Relaxed structures from a DFT study of an O vacancy in amorphous In-Ga-Zn oxide (In:Ga:Zn = 1:2:1)

They can include metastable forms and reference structures, such as a clean host or a free molecule. Learned potentials proposed many of the starting structures, and made any amorphous part.

A periodic cell (Ga36In18O98Zn18, charge +2), relaxed in r2SCAN:
170
Lattice="12.8631 0 0 0 12.8631 0 0 0 12.8631" pbc="T T T"
O 5.2 12.344 0.119
In 4.066 1.224 0.179
O 9.891 5.069 0.31
Ga 1.946 5.991 0.355
In 3.117 9.664 0.414
O 7.128 9.838 0.41
O 12.453 9.855 0.441
Zn 0.365 1.932 0.459
O 3.597 5.145 0.522
O 11.957 7.195 0.544
O 1.999 7.83 0.544
O 6.787 5 0.574
Ga 10.023 3.202 0.742
O 8.308 7.342 0.69
O 2.241 2.247 0.817
O 11.876 3.281 1.077
O 4.844 2.811 1.307
Ga 6.67 3.214 1.253
In 6.26 8.239 1.306
Ga 0.394 8.452 1.27
O 0.087 12.733 1.418
O 8.48 2.711 1.616
Ga 3.072 3.695 1.644
In 10.227 6.938 1.744
O 1.434 4.911 1.803
Ga 4.981 11.616 1.788
O 9.827 11.939 1.758
O 4.695 9.757 1.92
O 1.916 10.335 2.048
O 3.433 12.783 1.968
Ga 1.689 12.115 2.315
Ga 12.642 4.379 2.419
Ga 11.489 12.303 2.523
O 10.295 8.736 2.823
O 6.205 12.27 2.911
O 11.543 5.712 3.062
O 6.099 7.239 3.066
O 0.368 8.299 3.067
In 8.192 11.714 3.178
O 6.643 3.703 3.293
O 8.91 6.327 3.267
Zn 7.077 5.618 3.409
Zn 3.038 1.324 3.457
O 3.239 3.315 3.49
Zn 8.365 2.463 3.572
Zn 2.027 9.265 3.73
O 1.46 0.299 3.771
O 0.139 3.249 3.813
Zn 8.68 8.316 3.788
Ga 11.755 9.258 3.766
O 7.295 9.734 3.782
O 12.031 11.078 3.81
O 11.132 0.651 3.903
O 10.025 3.381 4.031
O 3.393 7.993 4.138
In 5.231 8.968 4.112
O 8.2 0.711 4.23
Ga 9.928 5.201 4.396
Ga 11.519 2.378 4.471
In 5.086 3.309 4.637
Zn 12.698 6.575 4.625
Zn 1.777 3.958 4.699
Zn 5.335 12.319 4.658
O 9.402 11.018 4.834
O 4.399 1.185 4.891
O 4.249 10.724 4.888
O 1.551 5.822 5.112
Zn 0.769 12.184 5.199
O 12.109 8.349 5.343
O 1.585 10.319 5.318
Ga 10.676 12.229 5.28
O 8.216 5.163 5.391
Ga 3.149 6.694 5.374
O 4.486 5.362 5.462
O 11.132 5.66 5.709
O 8.982 8.262 5.794
In 7.812 10.064 5.901
O 6.211 8.322 6.01
O 6.725 11.944 5.991
Ga 7.955 0.619 6.075
O 2.077 2.668 6.182
O 11.837 2.289 6.269
O 7.199 2.368 6.293
Ga 3.08 10.88 6.398
Ga 3.4 1.385 6.51
In 7.615 6.797 6.513
O 12.139 12.22 6.456
O 9.747 0.404 6.6
Zn 10.701 7.975 6.638
Zn 0.309 9.658 6.581
O 2.318 12.661 6.607
O 4.696 3.033 6.745
Zn 8.163 3.913 6.892
O 3.399 7.631 7.047
Ga 0.576 2.728 7.183
Ga 4.751 4.841 7.23
Ga 11.144 5.004 7.433
Ga 11.424 0.88 7.476
O 6.527 5.22 7.645
In 5.156 8.747 7.737
O 11.733 9.326 7.738
O 4.491 10.683 7.658
Ga 6.027 1.952 7.751
O 4.565 0.695 7.88
O 12.777 4.273 7.869
O 7.204 10.162 7.948
O 1.688 10.459 7.922
Ga 6.067 11.776 7.932
O 7.242 0.445 7.985
O 9.671 4.068 8.058
O 0.389 1.23 8.23
O 10.983 6.718 8.185
Ga 1.161 12.355 8.21
O 8.266 7.081 8.455
O 3.696 5.304 8.639
Ga 2.794 6.931 8.664
Zn 8.895 0.363 8.99
O 1.06 6.565 8.972
Zn 12.476 7.776 9.029
O 9.647 11.453 9.046
O 10.64 1.351 9.122
Ga 11.332 10.475 9.133
O 5.709 2.899 9.268
Ga 8.472 10.058 9.309
O 12.522 11.881 9.324
O 5.573 7.633 9.427
In 6.88 5.999 9.632
Ga 9.723 7.208 9.576
O 2.404 12.486 9.631
Ga 4.168 0.183 9.703
O 2.124 3.169 9.72
O 9.981 9.058 9.722
In 0.728 4.656 9.786
O 5.653 12 9.83
Zn 3.958 3.674 9.883
O 3.071 8.307 9.939
In 9.885 3.196 10.009
In 1.905 10.117 9.991
O 8.163 1.85 10.174
O 12.721 9.361 10.24
Zn 11.692 0.478 10.477
Zn 1.813 1.464 10.523
O 11.682 4.059 10.582
Ga 6.762 3.16 10.741
O 7.379 9.684 10.694
O 8.13 4.505 10.793
O 11.117 6.948 10.817
O 5.432 4.733 10.93
Ga 4.709 8.277 10.899
O 3.843 1.476 10.996
O 8.285 7.063 11.062
O 0.373 0.912 11.66
O 4.527 9.856 11.735
In 6.292 11.159 11.707
O 0.961 5.415 11.807
In 11.456 8.769 11.804
O 11.09 11.983 11.79
O 1.978 10.827 11.936
Ga 8.309 1.261 11.975
O 9.931 2.151 12.113
In 11.759 5.442 12.114
Ga 8.189 8.729 12.127
O 8.178 12.329 12.163
O 6.775 2.263 12.391
Ga 8.269 5.732 12.431
O 5.276 7.307 12.427
In 0.178 11.681 12.392
O 9.739 9.621 12.521
Ga 5.189 5.47 12.588
Ga 9.673 11.436 12.806

A periodic cell (Ga36In18O98Zn18, charge +2), relaxed in r2SCAN:
170
Lattice="12.8631 0 0 0 12.8631 0 0 0 12.8631" pbc="T T T"
O 5.23 12.358 0.125
In 4.059 1.216 0.172
O 9.916 5.067 0.288
Ga 1.944 5.981 0.36
In 3.137 9.648 0.435
O 7.147 9.847 0.419
Zn 0.378 1.899 0.477
O 3.603 5.151 0.531
O 11.942 7.225 0.528
O 2.005 7.822 0.547
O 12.467 9.867 0.459
O 6.798 4.997 0.574
Ga 10.044 3.194 0.725
O 8.31 7.339 0.685
O 2.249 2.238 0.827
O 11.878 3.225 1.112
O 4.852 2.808 1.292
Ga 6.682 3.211 1.255
In 6.284 8.244 1.316
Ga 0.4 8.447 1.267
O 0.104 12.75 1.41
O 8.502 2.729 1.621
Ga 3.083 3.69 1.643
In 10.237 6.937 1.744
O 9.839 11.96 1.749
O 1.429 4.889 1.8
Ga 5.005 11.626 1.793
O 4.722 9.765 1.926
O 3.446 12.772 1.964
O 1.929 10.32 2.056
Ga 1.699 12.101 2.316
Ga 12.641 4.347 2.428
Ga 11.504 12.305 2.522
O 10.295 8.736 2.82
O 6.228 12.293 2.915
O 11.543 5.694 3.05
O 6.136 7.249 3.08
O 0.368 8.262 3.063
In 8.211 11.719 3.18
O 6.652 3.69 3.295
O 8.921 6.318 3.256
Zn 3.054 1.324 3.448
Zn 7.088 5.609 3.437
O 3.252 3.316 3.489
Zn 8.385 2.457 3.574
Zn 2.02 9.239 3.729
Ga 11.763 9.266 3.747
O 12.138 11.057 3.715
O 1.478 0.303 3.758
Zn 8.678 8.309 3.782
O 7.31 9.749 3.783
O 11.136 0.648 3.907
O 0.129 3.259 3.86
O 10.029 3.367 4.106
O 3.411 7.99 4.12
In 5.243 8.976 4.113
O 8.252 0.707 4.263
Ga 9.94 5.2 4.391
Ga 11.528 2.363 4.532
In 5.094 3.307 4.644
Zn 12.711 6.595 4.603
Zn 1.791 3.972 4.699
Zn 5.349 12.327 4.66
O 9.444 11.019 4.821
O 4.405 1.187 4.898
O 4.266 10.732 4.881
O 1.561 5.837 5.103
Zn 0.751 12.141 5.132
O 12.112 8.374 5.334
O 1.599 10.291 5.319
Ga 10.624 12.306 5.313
O 8.205 5.177 5.378
Ga 3.163 6.701 5.367
O 4.5 5.369 5.46
O 11.134 5.689 5.7
O 8.984 8.269 5.785
In 7.831 10.074 5.898
O 6.217 8.329 6.005
O 6.737 11.945 5.997
Ga 7.953 0.626 6.104
O 2.078 2.68 6.173
O 11.849 2.167 6.324
O 7.188 2.369 6.303
Ga 3.083 10.874 6.377
O 12.146 12.178 6.38
Ga 3.381 1.385 6.505
In 7.62 6.807 6.515
Zn 10.707 7.973 6.617
Zn 0.28 9.693 6.581
O 2.317 12.648 6.586
O 9.734 0.381 6.695
O 4.691 3.043 6.75
Zn 8.16 3.916 6.872
O 3.409 7.651 7.036
Ga 0.563 2.729 7.164
Ga 4.755 4.852 7.23
Ga 11.145 5.028 7.426
Ga 11.531 0.724 7.618
O 6.532 5.229 7.651
In 5.172 8.753 7.736
O 11.712 9.327 7.749
O 4.474 10.683 7.657
Ga 5.998 1.96 7.763
O 12.784 4.293 7.837
O 4.526 0.705 7.897
O 7.18 10.155 7.945
O 1.658 10.462 7.933
Ga 6.052 11.775 7.937
O 7.202 0.455 8
O 9.659 4.108 8.041
O 10.981 6.735 8.174
Ga 1.189 12.353 8.184
O 0.524 1.279 8.281
O 8.266 7.12 8.454
O 3.681 5.326 8.623
Ga 2.791 6.957 8.648
Zn 8.902 0.404 8.95
O 1.049 6.63 8.971
Zn 12.47 7.853 9.037
O 12.297 12.077 9.03
Ga 11.278 10.523 9.105
O 9.575 11.472 9.077
O 10.649 1.403 9.154
O 5.684 2.909 9.28
Ga 8.432 10.056 9.319
O 5.582 7.629 9.426
In 6.905 6.012 9.63
Ga 9.744 7.24 9.562
Ga 4.141 0.163 9.712
O 9.964 9.089 9.725
O 2.375 12.42 9.651
O 2.125 3.236 9.788
In 0.718 4.706 9.761
O 5.628 11.98 9.833
Zn 3.953 3.721 9.891
O 3.096 8.317 9.937
In 9.877 3.232 9.986
In 1.978 10.135 10
O 8.156 1.879 10.155
O 12.705 9.567 10.231
Zn 11.63 0.526 10.549
Zn 1.769 1.495 10.471
O 11.658 4.133 10.55
Ga 6.753 3.173 10.739
O 7.348 9.649 10.704
O 8.125 4.518 10.791
O 11.223 7.045 10.753
O 5.436 4.753 10.933
Ga 4.737 8.28 10.903
O 3.794 1.444 10.993
O 8.363 7.062 11.06
O 0.37 0.898 11.648
O 4.533 9.855 11.742
In 6.298 11.158 11.713
O 0.96 5.442 11.799
In 11.472 8.847 11.787
O 11.117 11.942 11.768
Ga 8.315 1.268 11.944
O 2.006 10.818 11.961
O 9.948 2.141 12.093
In 11.76 5.513 12.077
Ga 8.204 8.728 12.132
O 8.193 12.335 12.139
O 6.792 2.271 12.387
Ga 8.281 5.727 12.432
O 5.302 7.312 12.434
In 0.209 11.677 12.405
O 9.742 9.633 12.531
Ga 5.197 5.475 12.598
Ga 9.68 11.45 12.802

A periodic cell (Ga36In18O98Zn18, charge +2), relaxed in HSE06:
170
Lattice="12.8631 0 0 0 12.8631 0 0 0 12.8631" pbc="T T T"
O 5.219 12.347 0.121
In 4.088 1.223 0.182
O 9.897 5.079 0.296
Ga 1.937 5.987 0.35
In 3.105 9.662 0.406
O 7.112 9.824 0.394
O 12.465 9.852 0.431
Zn 0.368 1.925 0.464
O 3.588 5.141 0.502
O 11.93 7.21 0.541
O 1.993 7.825 0.544
O 6.781 5.017 0.557
Ga 10.021 3.216 0.732
O 8.319 7.346 0.684
O 2.256 2.238 0.804
O 11.862 3.255 1.103
Ga 6.674 3.235 1.238
O 4.854 2.816 1.292
In 6.238 8.242 1.282
Ga 0.383 8.441 1.258
O 0.091 12.719 1.427
O 8.476 2.755 1.62
Ga 3.072 3.69 1.624
O 1.426 4.895 1.786
In 10.22 6.937 1.754
Ga 4.993 11.611 1.782
O 9.824 11.942 1.766
O 4.693 9.761 1.902
O 1.937 10.351 2.037
O 3.448 12.785 1.957
Ga 1.704 12.122 2.309
Ga 12.635 4.373 2.414
Ga 11.488 12.304 2.529
O 10.312 8.725 2.829
O 6.219 12.255 2.905
O 6.101 7.266 3.043
O 11.545 5.71 3.055
O 0.38 8.32 3.052
In 8.199 11.739 3.196
O 6.623 3.727 3.3
O 8.916 6.335 3.279
Zn 3.055 1.319 3.448
Zn 7.077 5.64 3.399
O 3.238 3.317 3.47
Zn 8.358 2.482 3.571
Zn 2.044 9.272 3.717
O 1.476 0.294 3.765
O 0.128 3.261 3.819
Zn 8.699 8.338 3.802
Ga 11.771 9.259 3.762
O 7.303 9.747 3.806
O 12.018 11.079 3.813
O 11.134 0.657 3.904
O 10.018 3.39 4.06
In 5.25 8.978 4.111
O 8.19 0.731 4.238
O 3.417 8.01 4.153
Ga 9.925 5.208 4.412
Ga 11.512 2.386 4.474
In 5.061 3.332 4.62
Zn 12.696 6.567 4.631
Zn 1.777 3.957 4.69
Zn 5.357 12.331 4.655
O 9.394 11.046 4.841
O 4.407 1.201 4.886
O 4.272 10.731 4.878
O 1.562 5.827 5.093
Zn 0.784 12.186 5.201
O 12.124 8.351 5.335
O 1.606 10.325 5.317
Ga 10.681 12.241 5.282
O 8.224 5.195 5.412
Ga 3.153 6.698 5.367
O 4.48 5.364 5.457
O 11.139 5.657 5.714
O 8.986 8.285 5.809
In 7.815 10.08 5.903
O 6.213 8.324 6.02
O 6.739 11.958 5.997
Ga 7.965 0.627 6.085
O 2.09 2.682 6.192
O 11.848 2.284 6.266
O 7.238 2.366 6.346
Ga 3.1 10.897 6.382
O 12.143 12.23 6.447
Ga 3.413 1.396 6.505
In 7.626 6.822 6.524
O 9.755 0.407 6.611
Zn 10.718 7.991 6.638
Zn 0.338 9.651 6.58
O 2.337 12.666 6.604
O 4.726 3.045 6.722
Zn 8.171 3.939 6.904
O 3.389 7.622 7.049
Ga 0.578 2.73 7.175
Ga 4.767 4.846 7.219
Ga 11.155 5.013 7.442
Ga 11.441 0.882 7.477
O 6.524 5.252 7.65
O 4.514 10.676 7.633
In 5.133 8.737 7.721
O 11.761 9.322 7.737
Ga 6.037 1.952 7.762
O 4.558 0.723 7.888
O 12.783 4.267 7.878
O 7.237 10.177 7.94
O 1.706 10.471 7.926
Ga 6.086 11.762 7.94
O 7.236 0.433 8.004
O 9.691 4.073 8.064
O 0.404 1.23 8.214
O 10.979 6.724 8.187
Ga 1.181 12.361 8.21
O 8.267 7.073 8.46
O 3.701 5.309 8.62
Ga 2.785 6.923 8.663
Zn 8.915 0.38 8.967
O 1.06 6.552 8.992
O 10.662 1.36 9.124
Zn 12.468 7.763 9.054
Ga 11.344 10.477 9.114
O 9.671 11.468 9.055
O 5.714 2.911 9.269
Ga 8.486 10.088 9.31
O 12.534 11.879 9.307
O 5.573 7.664 9.423
In 6.874 6.026 9.631
Ga 9.718 7.23 9.57
O 2.41 12.492 9.631
Ga 4.172 0.178 9.699
O 9.982 9.072 9.695
O 2.129 3.19 9.785
In 0.72 4.648 9.799
O 5.64 11.98 9.826
Zn 3.965 3.7 9.871
O 3.061 8.31 9.93
In 9.896 3.202 10.002
In 1.882 10.111 9.983
O 8.177 1.877 10.161
O 12.712 9.369 10.242
Zn 11.71 0.46 10.47
Zn 1.842 1.459 10.551
O 11.666 4.096 10.581
Ga 6.776 3.189 10.728
O 7.401 9.718 10.695
O 8.131 4.534 10.782
O 11.114 6.991 10.81
O 5.441 4.763 10.916
Ga 4.692 8.287 10.893
O 3.857 1.446 11.01
O 8.281 7.084 11.06
O 0.383 0.901 11.668
O 4.521 9.854 11.743
In 6.287 11.159 11.703
O 0.932 5.436 11.811
In 11.447 8.8 11.805
O 11.105 11.991 11.81
O 1.96 10.806 11.921
Ga 8.308 1.278 11.954
O 9.92 2.171 12.108
In 11.74 5.487 12.092
Ga 8.193 8.742 12.124
O 8.181 12.35 12.16
O 6.791 2.293 12.375
Ga 8.272 5.748 12.422
O 5.254 7.311 12.42
In 0.184 11.683 12.405
O 9.735 9.647 12.508
Ga 5.182 5.478 12.576
Ga 9.672 11.46 12.807

A periodic cell (Ga36In18O98Zn18, charge +2), relaxed in r2SCAN:
170
Lattice="12.8631 0 0 0 12.8631 0 0 0 12.8631" pbc="T T T"
In 4.033 1.211 0.139
O 5.234 12.366 0.101
O 9.913 5.063 0.277
Zn 0.378 1.887 0.442
Ga 1.923 5.975 0.371
In 3.134 9.616 0.428
O 7.142 9.85 0.405
O 12.44 9.892 0.446
O 3.588 5.147 0.524
O 11.907 7.254 0.515
O 6.794 4.993 0.567
O 1.988 7.814 0.569
Ga 10.055 3.186 0.707
O 8.299 7.339 0.669
O 2.24 2.222 0.829
O 11.874 3.184 1.13
O 4.842 2.8 1.27
Ga 6.678 3.21 1.261
In 6.293 8.245 1.315
Ga 0.38 8.473 1.25
O 0.1 12.736 1.356
O 8.517 2.744 1.622
Ga 3.073 3.68 1.635
In 10.228 6.911 1.738
O 9.816 11.994 1.678
O 1.412 4.858 1.796
Ga 4.986 11.617 1.758
O 4.71 9.755 1.901
O 3.428 12.754 1.933
O 1.902 10.302 2.045
Ga 1.684 12.085 2.281
Ga 12.636 4.302 2.449
Ga 11.486 12.326 2.443
O 10.252 8.718 2.784
O 6.195 12.271 2.899
O 11.527 5.653 3.043
O 0.325 8.262 3.045
O 6.116 7.218 3.06
In 8.179 11.698 3.119
O 8.918 6.281 3.244
O 6.647 3.667 3.28
Zn 3.041 1.313 3.421
Zn 7.081 5.589 3.434
O 3.232 3.305 3.484
Zn 8.415 2.432 3.569
O 1.446 0.311 3.705
Zn 1.99 9.222 3.718
Ga 11.711 9.254 3.715
O 7.265 9.714 3.736
O 12.004 11.063 3.686
Zn 8.649 8.286 3.759
O 11.127 0.644 3.856
O 0.107 3.246 3.912
O 3.386 7.965 4.08
In 5.216 8.948 4.093
O 8.212 0.678 4.219
O 10.029 3.317 4.24
Ga 9.947 5.173 4.389
Ga 11.546 2.301 4.598
In 5.08 3.282 4.617
Zn 12.703 6.605 4.599
Zn 5.319 12.299 4.646
Zn 1.777 3.95 4.739
O 9.387 10.959 4.735
O 4.383 1.168 4.881
O 4.253 10.695 4.887
O 1.55 5.829 5.094
Zn 0.812 12.194 5.143
Ga 10.679 12.16 5.156
Ga 3.157 6.687 5.341
O 12.076 8.392 5.312
O 1.574 10.305 5.273
O 8.198 5.166 5.36
O 4.499 5.355 5.429
O 11.145 5.685 5.692
O 8.971 8.256 5.759
In 7.797 10.052 5.856
O 6.213 8.313 5.985
O 6.715 11.926 5.98
Ga 7.96 0.584 6.067
O 2.07 2.66 6.196
O 7.212 2.336 6.299
O 12.144 12.024 6.296
O 11.968 1.948 6.38
Ga 3.055 10.821 6.377
Ga 3.387 1.377 6.508
In 7.622 6.794 6.502
Zn 0.197 9.8 6.533
O 9.748 0.249 6.564
Zn 10.692 7.972 6.603
O 2.321 12.631 6.57
O 4.713 3.029 6.73
Zn 8.176 3.892 6.836
O 3.414 7.66 6.996
Ga 4.776 4.844 7.195
Ga 0.594 2.638 7.271
Ga 11.163 5.028 7.417
Ga 11.37 0.529 7.542
O 6.545 5.222 7.638
In 5.183 8.743 7.722
O 11.682 9.339 7.747
O 4.467 10.665 7.655
Ga 6.013 1.945 7.761
O 4.533 0.69 7.894
O 12.773 4.229 7.851
O 7.185 10.143 7.919
O 1.634 10.437 7.891
Ga 6.049 11.763 7.913
O 7.223 0.433 7.977
O 9.671 4.099 8.009
O 10.987 6.734 8.154
Ga 1.261 12.358 8.208
O 8.278 7.128 8.437
O 0.927 1.34 8.51
O 3.69 5.335 8.568
Ga 2.788 6.956 8.598
O 1.034 6.66 8.901
O 12.27 12.163 8.877
Zn 8.849 0.391 9.031
Zn 12.473 7.902 8.99
O 10.638 1.395 9.087
Ga 11.28 10.551 9.1
O 9.574 11.481 9.06
O 5.684 2.91 9.275
Ga 8.43 10.05 9.295
O 5.599 7.625 9.414
Ga 9.759 7.251 9.545
In 6.927 6.016 9.614
Ga 4.142 0.113 9.708
O 9.962 9.099 9.716
O 2.45 12.226 9.657
In 0.696 4.775 9.763
O 5.662 11.977 9.815
Zn 3.983 3.8 9.888
O 3.103 8.277 9.92
In 9.88 3.235 9.952
O 2.164 3.424 10.036
In 2.03 10.103 9.977
O 8.156 1.892 10.149
O 12.693 9.668 10.215
Zn 1.759 1.595 10.401
Zn 11.653 0.584 10.503
O 11.64 4.156 10.544
Ga 6.753 3.188 10.734
O 11.267 7.08 10.709
O 7.35 9.641 10.686
O 8.136 4.518 10.777
O 5.463 4.782 10.927
Ga 4.746 8.265 10.89
O 3.745 1.397 10.958
O 8.395 7.058 11.048
O 0.385 0.9 11.602
O 4.521 9.848 11.71
In 6.292 11.147 11.694
O 11.125 11.948 11.678
O 0.92 5.529 11.798
In 11.47 8.87 11.762
Ga 8.313 1.281 11.943
O 1.99 10.752 11.964
O 9.957 2.134 12.074
In 11.734 5.551 12.064
Ga 8.207 8.73 12.119
O 8.195 12.342 12.072
In 0.217 11.671 12.34
O 6.798 2.285 12.383
Ga 8.275 5.724 12.422
O 5.296 7.314 12.434
O 9.736 9.652 12.501
Ga 5.189 5.479 12.603
Ga 9.69 11.47 12.734

A periodic cell (Ga36In18O98Zn18, charge +2), relaxed in HSE06:
170
Lattice="12.8631 0 0 0 12.8631 0 0 0 12.8631" pbc="T T T"
In 4.039 1.204 0.136
O 5.239 12.363 0.099
O 9.909 5.067 0.266
Zn 0.376 1.882 0.442
Ga 1.913 5.964 0.369
In 3.115 9.612 0.421
O 7.122 9.829 0.39
O 12.447 9.874 0.43
O 3.577 5.136 0.511
O 11.878 7.253 0.516
O 6.782 4.998 0.552
O 1.978 7.803 0.571
Ga 10.045 3.196 0.705
O 8.299 7.336 0.665
O 2.246 2.208 0.822
O 11.858 3.169 1.145
Ga 0.362 8.448 1.236
O 4.843 2.794 1.254
Ga 6.673 3.22 1.25
In 6.264 8.24 1.29
O 0.098 12.718 1.369
O 8.506 2.771 1.627
Ga 3.067 3.669 1.62
In 10.214 6.904 1.746
O 9.809 11.989 1.691
O 1.401 4.841 1.784
Ga 4.991 11.61 1.751
O 4.701 9.755 1.883
O 3.436 12.751 1.922
O 1.915 10.314 2.034
Ga 1.694 12.089 2.278
Ga 12.625 4.294 2.447
Ga 11.479 12.325 2.454
O 10.261 8.698 2.795
O 6.204 12.251 2.891
O 11.523 5.648 3.042
O 6.118 7.24 3.041
O 0.331 8.279 3.03
In 8.182 11.716 3.142
O 6.62 3.685 3.284
O 8.92 6.278 3.254
Zn 3.053 1.302 3.414
Zn 7.078 5.603 3.417
O 3.227 3.3 3.468
Zn 8.413 2.441 3.568
O 1.457 0.301 3.705
Zn 2.002 9.225 3.702
Ga 11.72 9.248 3.711
O 11.976 11.06 3.699
Zn 8.656 8.298 3.771
O 7.267 9.722 3.763
O 11.127 0.645 3.865
O 0.095 3.248 3.916
O 3.403 7.978 4.097
In 5.23 8.954 4.093
O 8.195 0.691 4.228
O 10.027 3.32 4.255
Ga 9.945 5.174 4.403
Ga 11.541 2.303 4.607
In 5.052 3.299 4.601
Zn 12.699 6.59 4.61
Zn 5.34 12.306 4.645
Zn 1.771 3.941 4.735
O 9.373 10.981 4.75
O 4.386 1.176 4.878
O 4.274 10.698 4.883
O 1.558 5.828 5.082
Zn 0.826 12.192 5.149
Ga 10.687 12.158 5.163
Ga 3.157 6.687 5.337
O 12.087 8.386 5.304
O 1.594 10.308 5.268
O 8.209 5.186 5.381
O 4.485 5.349 5.425
O 11.149 5.675 5.702
O 8.968 8.267 5.773
In 7.797 10.058 5.861
O 6.212 8.305 5.995
O 6.728 11.933 5.988
Ga 7.97 0.584 6.078
O 2.082 2.667 6.211
O 12.151 12.039 6.296
O 11.98 1.95 6.383
O 7.251 2.325 6.356
Ga 3.073 10.831 6.365
Ga 3.398 1.382 6.507
In 7.628 6.805 6.511
Zn 0.227 9.78 6.528
O 9.756 0.249 6.572
Zn 10.701 7.976 6.602
O 2.336 12.632 6.573
O 4.742 3.032 6.709
Zn 8.187 3.906 6.848
O 3.408 7.645 7.002
Ga 4.783 4.84 7.186
Ga 0.602 2.636 7.279
Ga 11.172 5.027 7.43
Ga 11.38 0.534 7.542
O 6.534 5.245 7.64
O 4.487 10.652 7.634
In 5.165 8.729 7.711
O 11.704 9.329 7.736
Ga 6.02 1.937 7.772
O 4.525 0.71 7.904
O 12.777 4.22 7.868
O 7.21 10.148 7.914
O 1.646 10.438 7.886
Ga 6.065 11.743 7.922
O 7.214 0.413 7.999
O 9.691 4.091 8.019
O 10.979 6.731 8.159
Ga 1.273 12.354 8.205
O 8.276 7.102 8.441
O 0.939 1.335 8.509
O 3.692 5.333 8.554
Ga 2.777 6.944 8.598
O 1.033 6.642 8.925
O 12.281 12.157 8.866
Zn 8.863 0.399 9.015
Zn 12.461 7.882 9.006
O 10.655 1.393 9.092
Ga 11.292 10.544 9.074
O 9.599 11.488 9.07
O 5.689 2.913 9.277
Ga 8.442 10.073 9.298
O 5.598 7.65 9.415
Ga 9.746 7.26 9.543
In 6.912 6.029 9.612
O 2.454 12.203 9.65
Ga 4.138 0.099 9.703
O 9.96 9.102 9.686
In 0.691 4.761 9.781
O 5.646 11.953 9.813
Zn 3.983 3.81 9.876
O 3.093 8.28 9.909
In 9.89 3.23 9.951
In 2.007 10.096 9.969
O 8.169 1.906 10.143
O 2.165 3.432 10.066
O 12.68 9.661 10.207
Zn 1.767 1.592 10.408
Zn 11.669 0.55 10.494
O 11.626 4.178 10.546
Ga 6.764 3.204 10.724
O 11.246 7.104 10.715
O 7.37 9.67 10.688
O 8.13 4.537 10.766
O 5.463 4.797 10.916
Ga 4.725 8.267 10.887
O 3.74 1.364 10.965
O 8.38 7.071 11.047
O 0.391 0.885 11.608
O 4.514 9.838 11.724
In 6.282 11.14 11.693
O 11.134 11.953 11.712
O 0.892 5.533 11.808
In 11.455 8.891 11.755
Ga 8.307 1.289 11.933
O 1.966 10.727 11.951
O 9.94 2.149 12.078
In 11.713 5.576 12.05
Ga 8.204 8.734 12.118
O 8.192 12.355 12.082
O 6.807 2.304 12.371
Ga 8.269 5.731 12.414
O 5.269 7.308 12.428
In 0.218 11.667 12.359
O 9.728 9.667 12.487
Ga 5.176 5.476 12.592
Ga 9.683 11.482 12.741
